Relaxed structures: K3WO3F3

In K3WO3F3, every K atom was replaced by Rb or Cs. Each began in the structure of K3WO3F3, and the atoms and the lattice relaxed within its symmetry.

Rb3WO3F3 (R3), relaxed in r2SCAN:
{"group": "R3", "cell": {"a": 6.482, "c": 15.695}, "sites": [["F", "9b", 0.0618, 0.8064, 0.3531], ["O", "9b", 0.1334, 0.3919, 0.8771], ["Rb", "3a", 0, 0, 0.013], ["Rb", "3a", 0, 0, 0.5107], ["Rb", "3a", 0, 0, 0.7708], ["W", "3a", 0, 0, 0.2602]]}

Rb3WO3F3 (R3), relaxed in r2SCAN+D3(BJ):
{"group": "R3", "cell": {"a": 6.458, "c": 15.54}, "sites": [["F", "9b", 0.061, 0.8055, 0.3534], ["O", "9b", 0.1325, 0.3911, 0.8763], ["Rb", "3a", 0, 0, 0.0138], ["Rb", "3a", 0, 0, 0.5121], ["Rb", "3a", 0, 0, 0.7703], ["W", "3a", 0, 0, 0.2599]]}

Cs3WO3F3 (R3), relaxed in r2SCAN+D3(BJ):
{"group": "R3", "cell": {"a": 6.721, "c": 16.334}, "sites": [["Cs", "3a", 0, 0, 0.0158], ["Cs", "3a", 0, 0, 0.5156], ["Cs", "3a", 0, 0, 0.7702], ["F", "9b", 0.075, 0.825, 0.3491], ["O", "9b", 0.1517, 0.3984, 0.8787], ["W", "3a", 0, 0, 0.2601]]}

Rb3WO3F3 (R3), held on the lattice of K3WO3F3, relaxed in r2SCAN:
{"group": "R3", "cell": {"a": 6.23, "c": 15.253}, "sites": [["F", "9b", 0.0632, 0.8031, 0.3539], ["O", "9b", 0.1288, 0.3803, 0.8752], ["Rb", "3a", 0, 0, 0.0153], ["Rb", "3a", 0, 0, 0.5151], ["Rb", "3a", 0, 0, 0.7684], ["W", "3a", 0, 0, 0.2592]]}

Rb3WO3F3 (R3), held on the lattice of K3WO3F3, relaxed in PBEsol:
{"group": "R3", "cell": {"a": 6.197, "c": 15.419}, "sites": [["F", "9b", 0.0629, 0.8013, 0.3537], ["O", "9b", 0.125, 0.3786, 0.8763], ["Rb", "3a", 0, 0, 0.0128], ["Rb", "3a", 0, 0, 0.5124], ["Rb", "3a", 0, 0, 0.7698], ["W", "3a", 0, 0, 0.26]]}

Rb3WO3F3 (R3), held on the lattice of K3WO3F3, relaxed in r2SCAN+D3(BJ):
{"group": "R3", "cell": {"a": 6.209, "c": 15.071}, "sites": [["F", "9b", 0.0608, 0.8015, 0.3545], ["O", "9b", 0.1276, 0.3797, 0.8744], ["Rb", "3a", 0, 0, 0.0155], ["Rb", "3a", 0, 0, 0.5166], ["Rb", "3a", 0, 0, 0.7674], ["W", "3a", 0, 0, 0.2589]]}
